Relaxed structures: Fm-3m Ni(100) on P4/nmm Ba2OTe(001)

4 cells of Ni(100) on 1 of Ba2OTe(001), with [01-1] along [100]; the film is strained by +2.8% and +2.8% in the plane and −3.0% along its normal. The learned potential PET-MAD placed the film on the substrate, for up to three pairs of terminations. DFT then relaxed up to 6 Å on each side of the interface, with the rest of the substrate held and the rest of the film rigid, and the same atoms of each slab alone.

The interface (Ba8Ni28O4Te4), relaxed in r2SCAN+rVV10:
44
Lattice="5.0417 0 0 0 5.0417 0 0 0 43.2" pbc="T T F"
Ba 0.003 2.524 7.115
Te 2.523 0.003 7.437
O 0.005 2.526 9.495
Ba 5.036 0 10.401
Ba 2.514 2.521 10.397
O 2.521 0 11.278
Te 0 2.521 13.363
Ba 2.521 0 13.717
Ba 0 2.521 17.031
Te 2.521 0 17.385
O 0 2.521 19.47
Ba 0.001 0.003 20.31
Ba 2.521 2.528 20.308
O 2.522 0.01 21.077
Ba 2.533 0.024 23.6
Te 0.014 2.546 23.899
Ni 1.27 1.304 26.055
Ni 3.813 1.303 26.053
Ni 1.27 3.802 26.056
Ni 3.813 3.803 26.055
Ni 2.542 0.032 27.627
Ni 0.02 0.032 27.697
Ni 0.02 2.553 27.736
Ni 2.542 2.553 27.697
Ni 1.286 1.288 29.366
Ni 3.797 1.288 29.366
Ni 1.286 3.818 29.366
Ni 3.797 3.818 29.366
Ni 0.021 0.032 31.043
Ni 2.542 0.032 31.043
Ni 0.021 2.553 31.043
Ni 2.542 2.553 31.043
Ni 1.281 1.293 32.725
Ni 3.802 1.293 32.725
Ni 1.281 3.813 32.725
Ni 3.802 3.813 32.725
Ni 0.021 0.032 34.406
Ni 2.542 0.032 34.406
Ni 0.021 2.553 34.406
Ni 2.542 2.553 34.406
Ni 1.281 1.293 36.088
Ni 3.802 1.293 36.088
Ni 1.281 3.813 36.088
Ni 3.802 3.813 36.088

The strained slab of Fm-3m Ni(100) alone (Ni28), relaxed in r2SCAN+rVV10:
28
Lattice="5.0417 0 0 0 5.0417 0 0 0 24" pbc="T T F"
Ni 1.282 1.292 7.017
Ni 3.803 1.292 7.017
Ni 1.282 3.813 7.017
Ni 3.803 3.813 7.017
Ni 0.022 0.032 8.622
Ni 2.543 0.032 8.622
Ni 0.022 2.553 8.622
Ni 2.543 2.553 8.622
Ni 1.282 1.293 10.322
Ni 3.803 1.293 10.322
Ni 1.282 3.813 10.322
Ni 3.803 3.813 10.322
Ni 0.022 0.032 12
Ni 2.543 0.032 12
Ni 0.022 2.553 12
Ni 2.543 2.553 12
Ni 1.282 1.293 13.682
Ni 3.803 1.293 13.682
Ni 1.282 3.813 13.682
Ni 3.803 3.813 13.682
Ni 0.022 0.032 15.363
Ni 2.543 0.032 15.363
Ni 0.022 2.553 15.363
Ni 2.543 2.553 15.363
Ni 1.282 1.293 17.045
Ni 3.803 1.293 17.045
Ni 1.282 3.813 17.045
Ni 3.803 3.813 17.045
